Relaxed point defects in Zn5I2O12 (P312)

Each is one defect in a periodic cell, named by the atoms that it adds and removes. Nearby atoms may have rearranged, and its site needn't be the most stable one. Unless it was free, the lattice is the bulk crystal's, which may come from another functional.

One interstitial I atom (I9O48Zn20, charge +4, atomic moments summing to 0.9 μB), loosely relaxed in r2SCAN:
77
Lattice="-10.2113 0 0 -5.1056 -8.8432 0 -5.1056 0 9.0752" pbc="T T T"
I -10.391 -5.806 0.063
O -11.199 -7.13 1.031
O -3.393 -3.157 1.144
O -13.803 -8.837 1.215
O -8.63 -8.775 1.23
O -5.947 -7.599 1.194
O -13.569 -5.766 1.155
O -11.157 -4.424 1.198
O -6.246 -4.37 1.151
O -8.542 -3.127 1.198
O -10.903 -1.392 1.227
O -5.794 -1.369 1.211
O -8.644 -5.825 1.335
Zn -5.22 -5.905 1.547
Zn -2.532 -1.519 1.641
Zn -7.63 -1.49 1.761
I -12.912 -4.44 2.306
I -7.711 -4.357 2.317
I -10.214 -0.036 2.308
I -5.03 -0.118 2.406
Zn -10.224 -5.925 2.794
O -6.936 -5.81 3.24
O -12.036 -3.059 3.226
O -14.543 -7.465 3.303
O -12.066 -5.763 3.333
O -14.473 -4.415 3.316
O -6.921 -2.993 3.314
O -11.805 -0.089 3.33
O -6.772 -0.088 3.344
O -4.209 -1.46 3.37
O -9.367 -1.361 3.365
O -9.222 -4.399 3.474
O -9.416 -7.46 3.612
Zn -15.422 -5.934 4.117
Zn -7.632 -7.452 4.546
Zn -12.778 -7.421 4.489
Zn -10.221 -2.917 4.484
Zn -12.71 -1.498 4.494
Zn -7.667 -1.45 4.542
Zn -5.078 -2.929 4.65
Zn -10.102 -6.007 5.239
O -13.445 -5.729 5.595
O -6.062 -4.474 5.637
O -16.058 -7.454 5.65
O -11.076 -4.415 5.696
O -13.411 -2.991 5.685
O -11.054 -1.368 5.729
O -5.97 -1.401 5.742
O -3.519 -0.098 5.742
O -11.082 -7.545 5.753
O -8.292 -5.807 5.786
O -8.376 -2.961 5.758
O -8.624 -0.018 5.793
Zn -15.15 -5.881 6.5
I -12.657 -4.401 6.719
I -7.629 -4.352 6.735
I -10.241 -0.023 6.755
I -5.12 -0.036 6.753
Zn -12.74 -1.498 7.255
Zn -7.675 -1.497 7.326
O -14.29 -4.342 7.662
O -16.855 -8.774 7.84
O -9.395 -7.53 7.796
O -14.57 -7.388 7.85
O -9.127 -4.321 7.845
O -14.556 -1.332 7.843
O -17.043 -5.844 7.869
O -12.077 -5.802 7.858
Zn -10.207 -5.848 7.904
O -6.759 -3.158 7.862
O -11.898 -3.136 7.854
O -9.496 -1.292 7.898
O -6.608 -0.014 7.891
Zn -18.063 -7.574 9.041
Zn -12.705 -7.532 9.034
Zn -15.24 -2.729 9.024
Zn -10.238 -2.865 9.062

O in place of one Zn atom (I8O49Zn19, charge +2), loosely relaxed in r2SCAN:
76
Lattice="-10.2113 0 0 -5.1056 -8.8432 0 -5.1056 0 9.0752" pbc="T T T"
O -5.72 -6.893 0.898
O -8.643 -8.71 1.21
O -11.041 -7.56 1.212
O -13.53 -5.685 1.184
O -6.045 -4.611 1.168
O -11.297 -4.339 1.204
O -8.38 -3.242 1.213
O -3.388 -3.048 1.238
O -5.721 -1.374 1.188
O -10.832 -1.304 1.227
O -13.714 -8.837 1.262
O -8.408 -5.843 1.281
O -5.334 -5.912 1.581
Zn -7.536 -1.584 1.683
Zn -2.493 -1.409 1.706
Zn -10.302 -5.877 1.761
I -10.181 -8.836 2.308
I -12.832 -4.36 2.332
I -7.722 -4.522 2.41
I -10.026 -0.148 2.451
O -16.815 -8.812 3.23
O -11.959 -5.757 3.315
O -6.848 -3.102 3.303
O -12.011 -2.962 3.337
O -4.202 -1.318 3.345
O -6.685 -0.125 3.322
O -14.455 -7.534 3.378
O -9.496 -7.425 3.373
O -6.917 -5.851 3.446
O -9.317 -4.502 3.37
O -14.382 -4.391 3.39
O -9.282 -1.513 3.416
Zn -15.298 -5.928 4.298
Zn -10.279 -5.925 4.548
Zn -7.557 -1.524 4.548
Zn -12.78 -1.436 4.517
Zn -12.743 -7.385 4.648
Zn -7.73 -7.33 4.727
Zn -10.248 -2.997 4.708
Zn -5.065 -2.982 4.652
O -16.075 -7.423 5.653
O -13.649 -5.745 5.702
O -11.189 -4.504 5.74
O -6.091 -4.508 5.726
O -8.392 -3.011 5.707
O -11.097 -1.338 5.662
O -8.614 -0.068 5.726
O -10.974 -7.447 5.781
O -8.586 -5.76 5.781
O -13.492 -2.971 5.773
O -5.954 -1.358 5.786
O -3.527 -0.045 5.778
I -15.351 -8.832 6.722
I -12.783 -4.423 6.788
I -7.675 -4.411 6.79
I -5.114 -0.002 6.836
Zn -15.363 -5.86 7.124
Zn -12.771 -1.512 7.328
Zn -7.667 -1.439 7.326
Zn -10.22 -5.882 7.378
O -16.878 -8.785 7.8
O -14.592 -7.511 7.794
O -12.098 -5.809 7.828
O -9.213 -4.317 7.847
O -9.525 -1.333 7.795
O -11.748 -8.758 7.94
O -9.393 -7.548 7.93
O -17.173 -5.773 7.858
O -14.317 -4.377 7.86
O -11.919 -3.158 7.886
O -6.854 -3.109 7.856
O -14.61 -1.364 7.9
Zn -12.988 -7.302 8.933
Zn -17.804 -7.379 9.027
Zn -15.333 -3 9.014
Zn -10.095 -2.901 9.016

O in place of one Zn atom (I8O49Zn19, charge -2), loosely relaxed in r2SCAN:
76
Lattice="-10.2113 0 0 -5.1056 -8.8432 0 -5.1056 0 9.0752" pbc="T T T"
Zn -10.182 -3.034 0.008
Zn -12.693 -7.355 0.052
O -5.861 -8.163 0.928
O -6.146 -6.775 0.986
O -8.605 -8.73 1.241
O -10.978 -7.513 1.246
O -13.606 -5.79 1.19
O -8.499 -5.71 1.188
O -11.316 -4.388 1.202
O -6.115 -4.322 1.188
O -8.475 -3.128 1.243
O -3.418 -3.083 1.176
O -5.706 -1.311 1.188
O -8.534 -0.048 1.281
O -10.765 -1.591 1.363
Zn -2.464 -1.461 1.704
Zn -7.488 -1.583 1.771
Zn -10.27 -5.823 1.992
I -12.88 -4.439 2.243
I -10.143 -8.807 2.312
I -7.61 -4.464 2.256
I -10.054 -0.155 2.375
O -14.492 -7.537 3.338
O -11.98 -5.763 3.326
O -12.084 -3.007 3.281
O -6.873 -3.024 3.332
O -11.72 -0.102 3.331
O -6.643 -0.092 3.332
O -9.447 -7.4 3.378
O -6.91 -5.801 3.377
O -9.251 -4.498 3.353
O -14.383 -4.38 3.376
O -4.212 -1.317 3.356
O -9.257 -1.447 3.463
Zn -15.323 -5.916 4.141
Zn -10.216 -2.983 4.425
Zn -12.747 -7.337 4.534
Zn -12.745 -1.468 4.511
Zn -7.665 -7.35 4.574
Zn -5.085 -2.957 4.63
Zn -7.56 -1.491 4.584
Zn -10.19 -5.839 4.823
O -10.997 -7.445 5.64
O -11.19 -4.32 5.608
O -16.041 -7.395 5.656
O -8.445 -5.774 5.716
O -13.603 -5.694 5.684
O -6.074 -4.484 5.727
O -8.397 -3.011 5.746
O -11.056 -1.313 5.713
O -8.609 -0.021 5.717
O -13.503 -2.911 5.758
O -5.939 -1.323 5.774
O -3.511 0 5.758
I -15.32 -8.806 6.732
I -12.693 -4.373 6.742
I -10.226 -8.706 6.805
I -7.695 -4.443 6.79
Zn -15.313 -5.8 7.066
Zn -7.61 -1.467 7.32
Zn -12.835 -1.423 7.316
O -11.956 -5.713 7.746
O -16.847 -8.745 7.827
O -11.819 -8.669 7.78
O -14.549 -7.462 7.798
O -14.251 -4.321 7.816
O -9.249 -4.332 7.828
O -11.914 -3.046 7.832
O -9.471 -1.289 7.831
O -9.39 -7.421 7.858
O -17.14 -5.772 7.853
O -6.836 -3.135 7.863
O -14.663 -1.245 7.899
Zn -10.14 -5.754 8.838
Zn -12.946 -7.162 8.956
Zn -10.2 -2.852 9.04

O in place of one Zn atom (I8O49Zn19, charge -4), loosely relaxed in r2SCAN:
76
Lattice="-10.2113 0 0 -5.1056 -8.8432 0 -5.1056 0 9.0752" pbc="T T T"
Zn -5.1 -2.908 0.054
O -13.739 -8.742 1.128
O -13.169 -5.766 1.136
O -6.129 -4.347 1.148
O -8.733 -8.793 1.19
O -6.126 -7.593 1.164
O -11.039 -7.531 1.226
O -8.404 -5.804 1.179
O -8.5 -3.153 1.188
O -3.344 -3.047 1.216
O -10.871 -1.381 1.187
O -5.874 -1.361 1.225
O -4.315 -6.168 1.298
O -11.174 -4.292 1.258
Zn -2.488 -1.377 1.726
Zn -7.741 -1.494 1.767
Zn -10.222 -5.877 1.911
I -15.319 -8.729 2.212
I -7.602 -4.464 2.236
I -5.14 -0.002 2.307
I -12.709 -4.299 2.364
O -6.856 -5.817 3.333
O -9.231 -4.518 3.331
O -6.888 -3.043 3.339
O -9.296 -1.38 3.3
O -11.867 -0.059 3.345
O -6.74 -0.062 3.337
O -9.494 -7.425 3.351
O -11.854 -5.709 3.406
O -14.288 -4.311 3.411
O -11.955 -2.889 3.365
O -4.289 -1.344 3.361
O -14.49 -7.513 3.49
Zn -15.28 -5.85 4.109
Zn -10.142 -2.921 4.429
Zn -12.773 -7.371 4.543
Zn -7.64 -7.366 4.486
Zn -7.668 -1.504 4.506
Zn -12.785 -1.43 4.543
Zn -5.13 -2.943 4.658
Zn -10.21 -5.87 4.78
O -11.048 -7.476 5.64
O -16.06 -7.47 5.717
O -13.611 -5.76 5.671
O -8.459 -5.847 5.68
O -6.061 -4.54 5.704
O -11.165 -4.37 5.672
O -8.431 -3.048 5.733
O -11.051 -1.379 5.707
O -6.006 -1.377 5.733
O -3.533 -0.031 5.733
O -13.507 -2.942 5.759
O -8.599 -0.12 5.762
I -10.259 -8.765 6.779
I -7.717 -4.508 6.787
I -12.701 -4.436 6.764
I -10.218 -0.031 6.761
Zn -15.3 -5.88 7.047
Zn -12.841 -1.52 7.3
Zn -7.646 -1.534 7.282
O -11.811 -8.77 7.844
O -14.544 -7.536 7.839
O -9.439 -7.47 7.819
O -17.129 -5.852 7.836
O -12.037 -5.851 7.805
O -14.283 -4.376 7.82
O -11.769 -0.012 7.849
O -9.242 -4.418 7.879
O -6.845 -3.19 7.857
O -11.921 -3.126 7.874
O -9.496 -1.381 7.877
O -14.665 -1.329 7.853
Zn -10.352 -5.876 8.739
Zn -17.803 -7.455 8.965
Zn -12.894 -7.391 9.054
Zn -15.308 -2.981 9.053

O in place of one Zn atom (I8O49Zn19, charge +1, atomic moments summing to 0.9 μB), loosely relaxed in r2SCAN:
76
Lattice="-10.2113 0 0 -5.1056 -8.8432 0 -5.1056 0 9.0752" pbc="T T T"
O -5.877 -7.087 1.034
O -6.111 -4.765 1.136
O -8.634 -8.76 1.228
O -11.041 -7.621 1.217
O -13.421 -5.759 1.207
O -11.232 -4.286 1.231
O -8.402 -3.235 1.21
O -3.389 -3.08 1.211
O -5.73 -1.415 1.209
O -10.842 -1.24 1.196
O -13.706 -8.805 1.258
O -8.478 -5.848 1.306
O -5.412 -5.95 1.571
Zn -10.365 -5.916 1.702
Zn -7.562 -1.571 1.693
Zn -2.475 -1.459 1.735
I -12.816 -4.403 2.289
I -5.069 -0.023 2.314
I -7.775 -4.527 2.421
I -10.051 -0.072 2.42
O -16.821 -8.812 3.259
O -11.919 -5.762 3.338
O -6.863 -3.11 3.276
O -12.023 -2.959 3.32
O -6.68 -0.146 3.331
O -14.459 -7.504 3.396
O -9.488 -7.463 3.383
O -9.338 -4.454 3.411
O -14.362 -4.394 3.373
O -9.301 -1.454 3.381
O -4.209 -1.353 3.362
O -6.978 -5.832 3.493
Zn -15.318 -5.894 4.257
Zn -10.256 -5.916 4.534
Zn -7.585 -1.51 4.54
Zn -12.769 -1.45 4.527
Zn -12.733 -7.355 4.634
Zn -10.265 -2.97 4.648
Zn -5.039 -2.967 4.61
Zn -7.732 -7.335 4.714
O -16.059 -7.411 5.663
O -13.646 -5.726 5.702
O -11.181 -4.482 5.746
O -6.082 -4.478 5.706
O -8.394 -2.987 5.714
O -11.085 -1.328 5.683
O -8.608 -0.053 5.725
O -10.956 -7.429 5.77
O -8.58 -5.754 5.787
O -13.481 -2.962 5.777
O -5.944 -1.35 5.771
O -3.511 -0.06 5.762
I -15.336 -8.812 6.736
I -10.206 -8.841 6.821
I -12.77 -4.414 6.786
I -7.662 -4.4 6.78
Zn -15.334 -5.854 7.112
Zn -7.658 -1.437 7.314
Zn -10.217 -5.888 7.38
Zn -12.75 -1.492 7.363
O -16.866 -8.751 7.814
O -14.557 -7.5 7.808
O -17.146 -5.757 7.835
O -12.09 -5.803 7.827
O -9.514 -1.321 7.805
O -11.74 -8.751 7.911
O -9.374 -7.552 7.897
O -14.306 -4.359 7.851
O -9.197 -4.32 7.851
O -11.91 -3.148 7.902
O -6.844 -3.099 7.852
O -14.602 -1.367 7.887
Zn -12.938 -7.301 8.974
Zn -15.319 -2.982 9.028
Zn -10.092 -2.895 9
Zn -17.859 -7.328 9.066

O in place of one Zn atom (I8O49Zn19, charge -1, atomic moments summing to 0.9 μB), loosely relaxed in r2SCAN:
76
Lattice="-10.2113 0 0 -5.1056 -8.8432 0 -5.1056 0 9.0752" pbc="T T T"
Zn -12.678 -7.332 0.018
Zn -10.194 -3.033 0.006
O -5.673 -8.052 0.891
O -6.18 -6.851 1.044
O -8.58 -8.736 1.23
O -10.964 -7.518 1.236
O -13.642 -5.805 1.161
O -8.443 -5.77 1.191
O -11.327 -4.401 1.186
O -6.087 -4.362 1.176
O -8.459 -3.16 1.232
O -3.423 -3.1 1.171
O -5.685 -1.314 1.183
O -10.771 -1.536 1.348
O -8.54 -0.081 1.306
Zn -2.473 -1.494 1.722
Zn -7.461 -1.612 1.763
Zn -10.253 -5.826 1.963
I -12.89 -4.455 2.24
I -10.129 -8.805 2.31
I -7.591 -4.486 2.262
I -10.014 -0.199 2.451
O -11.993 -5.782 3.301
O -9.243 -4.522 3.323
O -12.082 -3.013 3.273
O -6.854 -3.039 3.31
O -11.698 -0.071 3.283
O -6.63 -0.105 3.325
O -14.475 -7.548 3.352
O -9.439 -7.399 3.377
O -6.888 -5.814 3.381
O -14.384 -4.402 3.377
O -4.189 -1.317 3.351
O -9.248 -1.503 3.5
Zn -15.317 -5.92 4.195
Zn -12.735 -7.341 4.542
Zn -10.224 -3.029 4.456
Zn -12.753 -1.469 4.517
Zn -7.685 -7.319 4.611
Zn -5.075 -2.961 4.638
Zn -7.536 -1.497 4.595
Zn -10.199 -5.858 4.815
O -16.067 -7.387 5.639
O -11.197 -4.349 5.619
O -11.015 -7.436 5.656
O -13.599 -5.7 5.707
O -8.457 -5.749 5.709
O -6.073 -4.471 5.726
O -8.403 -3 5.729
O -11.082 -1.305 5.687
O -8.624 -0.013 5.714
O -8.636 -8.82 5.775
O -13.509 -2.913 5.768
O -5.944 -1.304 5.799
I -15.345 -8.798 6.708
I -10.237 -8.687 6.821
I -12.697 -4.376 6.751
I -7.701 -4.419 6.779
Zn -15.327 -5.77 7.078
Zn -12.85 -1.428 7.316
Zn -7.63 -1.446 7.319
O -16.868 -8.737 7.811
O -11.836 -8.655 7.822
O -14.601 -7.449 7.779
O -17.152 -5.752 7.844
O -11.962 -5.721 7.783
O -14.247 -4.319 7.833
O -9.254 -4.294 7.811
O -11.91 -3.046 7.829
O -9.495 -1.275 7.809
O -9.422 -7.371 7.879
O -6.848 -3.115 7.86
O -14.668 -1.213 7.92
Zn -10.17 -5.675 8.834
Zn -13.006 -7.204 8.879
Zn -10.187 -2.82 9.021

O in place of one I atom (I7O49Zn20, charge +1), loosely relaxed in r2SCAN:
76
Lattice="-10.2113 0 0 -5.1056 -8.8432 0 -5.1056 0 9.0752" pbc="T T T"
Zn -5.121 -2.976 0.144
O -6.232 -7.566 1.036
O -8.872 -0.214 1.018
O -10.774 -1.415 1.097
O -11.128 -7.546 1.209
O -8.418 -5.819 1.179
O -13.521 -5.712 1.214
O -6.027 -4.557 1.249
O -11.244 -4.313 1.204
O -8.409 -3.19 1.206
O -3.308 -2.937 1.221
O -6.031 -1.371 1.236
O -3.695 -0.01 1.201
O -10.111 -0.277 1.492
Zn -5.051 -6.338 1.792
Zn -10.263 -5.891 1.834
Zn -2.385 -1.221 1.972
Zn -7.806 -1.572 2.118
I -7.593 -4.523 2.278
I -12.789 -4.307 2.286
I -5.215 -0.032 2.294
O -9.605 -7.428 3.299
O -6.828 -5.885 3.341
O -11.889 -5.652 3.312
O -9.217 -4.583 3.306
O -6.859 -3.132 3.332
O -11.976 -2.89 3.307
O -6.84 -0.049 3.323
O -14.465 -7.149 3.379
O -14.322 -4.317 3.361
O -4.401 -1.344 3.373
O -9.147 -1.627 3.535
O -12.1 -0.077 3.477
Zn -12.814 -7.276 4.426
Zn -7.671 -7.393 4.479
Zn -15.31 -5.818 4.474
Zn -10.17 -2.968 4.458
Zn -5.122 -2.91 4.535
Zn -10.193 -5.906 4.609
Zn -12.773 -1.44 4.643
Zn -7.675 -1.436 4.739
O -16.025 -7.385 5.731
O -13.569 -5.677 5.709
O -6.025 -4.487 5.716
O -11.101 -4.409 5.69
O -13.467 -2.93 5.748
O -11.053 -1.318 5.738
O -5.976 -1.349 5.724
O -3.551 -0.01 5.75
O -13.712 -8.822 5.758
O -10.986 -7.42 5.754
O -8.487 -5.806 5.779
O -8.369 -3.041 5.783
I -12.685 -4.365 6.744
I -15.314 -8.809 6.754
I -10.228 -8.835 6.771
I -7.63 -4.427 6.784
Zn -15.24 -5.864 7.194
Zn -10.151 -5.882 7.455
Zn -12.752 -1.455 7.516
Zn -7.688 -1.518 7.567
O -16.857 -8.716 7.827
O -12.014 -5.746 7.803
O -14.229 -4.337 7.82
O -6.753 -3.143 7.844
O -14.637 -1.387 7.808
O -11.758 -8.794 7.868
O -9.392 -7.575 7.931
O -14.496 -7.513 7.865
O -17.066 -5.752 7.855
O -9.124 -4.344 7.912
O -11.869 -3.108 7.867
O -9.546 -1.333 7.862
Zn -17.763 -7.256 8.947
Zn -12.868 -7.296 8.981
Zn -15.234 -3.092 8.997

O in place of one I atom (I7O49Zn20, charge +3), loosely relaxed in r2SCAN:
76
Lattice="-10.2113 0 0 -5.1056 -8.8432 0 -5.1056 0 9.0752" pbc="T T T"
Zn -5.122 -3.006 0.14
O -8.871 -0.26 1.011
O -6.287 -7.606 1.1
O -10.764 -1.453 1.127
O -11.132 -7.571 1.2
O -8.436 -5.821 1.164
O -13.544 -5.718 1.205
O -11.256 -4.338 1.208
O -8.405 -3.192 1.212
O -3.314 -2.948 1.219
O -6.032 -1.391 1.218
O -3.696 -0.04 1.186
O -6.04 -4.594 1.257
O -10.09 -0.321 1.503
Zn -5.07 -6.361 1.768
Zn -10.276 -5.918 1.832
Zn -2.389 -1.237 1.98
Zn -7.778 -1.593 2.137
I -7.607 -4.547 2.289
I -12.802 -4.322 2.288
I -5.213 -0.055 2.285
O -9.622 -7.444 3.283
O -11.907 -5.672 3.312
O -9.233 -4.598 3.3
O -6.864 -3.152 3.322
O -11.986 -2.886 3.303
O -6.863 -0.086 3.299
O -14.475 -7.133 3.367
O -6.849 -5.907 3.354
O -14.332 -4.324 3.368
O -4.405 -1.358 3.374
O -9.12 -1.652 3.538
O -12.123 -0.061 3.476
Zn -12.82 -7.27 4.44
Zn -7.675 -7.385 4.537
Zn -15.316 -5.811 4.468
Zn -10.174 -2.971 4.461
Zn -5.128 -2.902 4.531
Zn -10.189 -5.914 4.595
Zn -12.77 -1.436 4.655
Zn -7.686 -1.424 4.781
O -13.708 -8.775 5.729
O -16.026 -7.36 5.716
O -13.568 -5.67 5.73
O -6.01 -4.471 5.705
O -11.089 -4.402 5.678
O -13.46 -2.912 5.748
O -11.017 -1.298 5.686
O -5.981 -1.333 5.729
O -8.656 -8.839 5.75
O -10.984 -7.401 5.757
O -8.485 -5.803 5.791
O -8.374 -3.039 5.78
I -15.308 -8.782 6.736
I -12.664 -4.341 6.74
I -10.228 -8.82 6.772
I -7.615 -4.413 6.777
Zn -15.205 -5.828 7.189
Zn -10.131 -5.875 7.423
Zn -7.687 -1.51 7.633
Zn -12.762 -1.443 7.583
O -16.861 -8.695 7.792
O -17.037 -5.734 7.843
O -11.988 -5.715 7.808
O -14.201 -4.304 7.826
O -6.74 -3.13 7.84
O -14.653 -1.378 7.806
O -9.549 -1.314 7.829
O -11.767 -8.768 7.876
O -9.396 -7.569 7.948
O -14.499 -7.494 7.862
O -9.106 -4.344 7.917
O -11.838 -3.082 7.854
Zn -17.748 -7.222 8.939
Zn -12.842 -7.272 8.953
Zn -15.244 -3.101 9.005

O in place of one I atom (I7O49Zn20, charge -1, atomic moments summing to 3.4 μB), loosely relaxed in r2SCAN:
76
Lattice="-10.2113 0 0 -5.1056 -8.8432 0 -5.1056 0 9.0752" pbc="T T T"
Zn -5.119 -2.955 0.166
O -8.601 -0.288 0.883
O -6.373 -7.397 1.01
O -10.595 -1.415 1.101
O -11.065 -7.571 1.22
O -8.431 -5.799 1.199
O -13.498 -5.706 1.195
O -11.217 -4.322 1.198
O -8.396 -3.194 1.224
O -3.274 -2.927 1.209
O -9.897 -0.22 1.246
O -3.615 -0.005 1.237
O -6.038 -4.518 1.25
O -5.939 -1.395 1.266
Zn -5.062 -6.276 1.78
Zn -10.264 -5.902 1.847
Zn -2.213 -1.195 1.884
Zn -7.743 -1.57 2.138
I -7.606 -4.517 2.282
I -12.771 -4.306 2.261
I -5.146 -0.045 2.306
O -9.543 -7.436 3.333
O -14.407 -7.197 3.345
O -6.806 -5.884 3.334
O -11.895 -5.665 3.31
O -9.212 -4.576 3.344
O -14.315 -4.327 3.339
O -11.966 -2.896 3.287
O -6.76 -0.06 3.338
O -6.879 -3.138 3.367
O -4.347 -1.351 3.399
O -9.18 -1.575 3.517
O -12.087 -0.02 3.464
Zn -12.77 -7.332 4.435
Zn -10.183 -2.965 4.425
Zn -15.283 -5.833 4.455
Zn -5.137 -2.915 4.514
Zn -7.676 -7.346 4.564
Zn -10.214 -5.903 4.6
Zn -12.815 -1.455 4.599
Zn -7.705 -1.436 4.763
O -16.05 -7.396 5.719
O -11.001 -7.424 5.747
O -13.589 -5.697 5.695
O -6.063 -4.509 5.726
O -11.126 -4.407 5.685
O -13.499 -2.958 5.728
O -5.971 -1.356 5.708
O -11.072 -1.31 5.74
O -13.733 -8.811 5.788
O -8.53 -5.796 5.804
O -8.4 -3.046 5.795
O -3.556 0 5.759
I -12.718 -4.369 6.723
I -15.338 -8.822 6.751
I -7.656 -4.423 6.8
I -5.14 -0.003 6.762
Zn -15.298 -5.856 7.167
Zn -12.762 -1.455 7.446
Zn -10.184 -5.881 7.496
Zn -7.708 -1.523 7.586
O -16.872 -8.728 7.833
O -12.052 -5.741 7.782
O -14.255 -4.357 7.813
O -14.642 -1.401 7.778
O -11.757 -8.813 7.859
O -9.433 -7.579 7.935
O -14.569 -7.5 7.868
O -17.119 -5.769 7.865
O -9.16 -4.332 7.924
O -11.904 -3.116 7.856
O -6.769 -3.148 7.853
O -9.561 -1.324 7.883
Zn -12.961 -7.261 8.914
Zn -17.767 -7.311 9.01
Zn -15.202 -3.094 9.012

O in place of one I atom (I7O49Zn20, charge -3, atomic moments summing to 1.8 μB), loosely relaxed in r2SCAN:
76
Lattice="-10.2113 0 0 -5.1056 -8.8432 0 -5.1056 0 9.0752" pbc="T T T"
Zn -5.123 -2.808 0.08
O -6.129 -7.171 0.835
O -8.626 -0.272 0.837
O -3.322 -2.963 1.145
O -10.647 -1.513 1.077
O -9.99 -0.244 1.096
O -8.741 -8.828 1.2
O -11.069 -7.526 1.22
O -13.59 -5.751 1.188
O -8.411 -5.797 1.167
O -11.25 -4.357 1.161
O -6.031 -4.395 1.157
O -8.413 -3.193 1.222
O -5.968 -1.345 1.256
Zn -10.24 -5.868 1.933
Zn -2.307 -1.29 1.87
Zn -7.807 -1.532 2.096
I -7.55 -4.509 2.225
I -12.835 -4.363 2.199
I -5.155 -0.009 2.296
Zn -15.889 -7.726 2.604
O -11.994 -2.9 3.197
O -9.575 -7.403 3.332
O -6.775 -5.893 3.295
O -11.922 -5.642 3.29
O -9.183 -4.599 3.314
O -14.312 -4.237 3.343
O -6.85 -3.15 3.346
O -6.758 -0.046 3.323
O -17.207 -8.836 3.394
O -4.359 -1.332 3.38
O -14.36 -7.212 3.519
O -9.189 -1.517 3.491
Zn -10.171 -2.973 4.23
Zn -15.22 -5.68 4.354
Zn -12.725 -7.339 4.497
Zn -12.74 -1.44 4.53
Zn -7.729 -7.399 4.569
Zn -5.125 -2.851 4.601
Zn -7.713 -1.461 4.693
Zn -10.198 -5.853 4.807
O -11.13 -4.282 5.575
O -16.023 -7.389 5.725
O -11.048 -7.446 5.663
O -8.42 -5.822 5.688
O -13.533 -5.651 5.692
O -6.034 -4.5 5.736
O -13.461 -2.908 5.74
O -6.022 -1.322 5.738
O -3.584 0 5.738
O -8.396 -3.081 5.781
O -11.074 -1.277 5.759
O -8.606 -0.008 5.815
I -12.62 -4.356 6.729
I -15.331 -8.8 6.765
I -10.261 -8.739 6.784
I -7.707 -4.486 6.801
Zn -15.261 -5.811 7.116
Zn -12.807 -1.42 7.337
Zn -7.662 -1.529 7.41
O -11.914 -5.711 7.732
O -9.428 -7.457 7.842
O -17.106 -5.804 7.848
O -14.196 -4.329 7.803
O -6.812 -3.184 7.845
O -11.878 -3.044 7.84
O -14.676 -1.341 7.755
O -11.794 -8.769 7.858
O -16.864 -8.733 7.854
O -14.546 -7.469 7.86
O -9.223 -4.413 7.867
O -9.512 -1.306 7.883
Zn -12.915 -7.287 8.95
Zn -10.222 -5.796 8.94
Zn -17.799 -7.324 9.037
Zn -15.235 -3.095 8.963

O in place of one I atom (I7O49Zn20, charge -5), loosely relaxed in r2SCAN:
76
Lattice="-10.2113 0 0 -5.1056 -8.8432 0 -5.1056 0 9.0752" pbc="T T T"
Zn -5.051 -3.041 0.05
O -13.328 -8.787 0.888
O -11.35 -1.39 0.895
O -10.563 -0.093 0.88
O -6.262 -7.735 1.138
O -10.978 -7.543 1.101
O -8.326 -5.757 1.121
O -13.49 -5.698 1.14
O -11.189 -4.369 1.142
O -8.363 -3.103 1.109
O -5.893 -1.476 1.145
O -5.992 -4.529 1.16
O -3.279 -2.996 1.164
O -3.621 -0.04 1.234
Zn -5.058 -6.259 1.821
Zn -10.156 -5.924 1.768
I -12.756 -4.365 2.223
I -7.566 -4.382 2.201
I -5.236 -0.09 2.19
Zn -2.459 -1.246 2.394
Zn -9.144 -0.127 2.542
O -9.561 -7.411 3.23
O -6.782 -5.861 3.227
O -9.18 -4.573 3.233
O -11.859 -5.706 3.265
O -14.303 -4.395 3.296
O -6.758 -3.179 3.342
O -11.976 -3.024 3.283
O -4.386 -1.345 3.309
O -6.725 -0.012 3.325
O -14.372 -7.208 3.358
O -9.158 -1.729 3.454
O -11.985 -0.135 3.75
Zn -7.761 -7.4 4.231
Zn -10.185 -2.957 4.411
Zn -5.019 -2.92 4.445
Zn -12.765 -7.312 4.547
Zn -15.327 -5.971 4.486
Zn -10.21 -5.923 4.502
Zn -7.628 -1.533 4.572
Zn -12.614 -1.3 5.155
O -8.36 -3.15 5.648
O -13.5 -2.986 5.648
O -5.905 -1.399 5.642
O -8.75 -8.763 5.698
O -11.018 -7.391 5.705
O -8.498 -5.831 5.697
O -13.573 -5.667 5.724
O -6.02 -4.567 5.697
O -11.143 -4.414 5.705
O -8.565 -0.022 5.71
O -15.929 -7.45 5.817
O -10.8 -1.491 5.791
I -7.639 -4.435 6.722
I -12.747 -4.297 6.763
I -10.096 -0.09 6.779
I -5.143 -0.071 6.761
Zn -15.268 -5.957 7.204
Zn -10.222 -5.915 7.215
O -11.842 -8.791 7.707
O -17.128 -5.807 7.81
O -12.038 -5.679 7.816
O -9.167 -4.399 7.826
O -14.311 -4.345 7.804
O -6.774 -3.169 7.781
O -11.952 -3.014 7.847
O -14.595 -1.417 7.808
O -11.672 -0.041 7.758
O -14.43 -7.57 7.893
O -9.505 -7.56 7.853
O -9.383 -1.431 7.908
Zn -7.587 -1.531 8.472
Zn -17.81 -7.345 8.937
Zn -12.82 -7.291 8.951
Zn -15.265 -3.022 9.038
Zn -12.7 -1.428 8.977
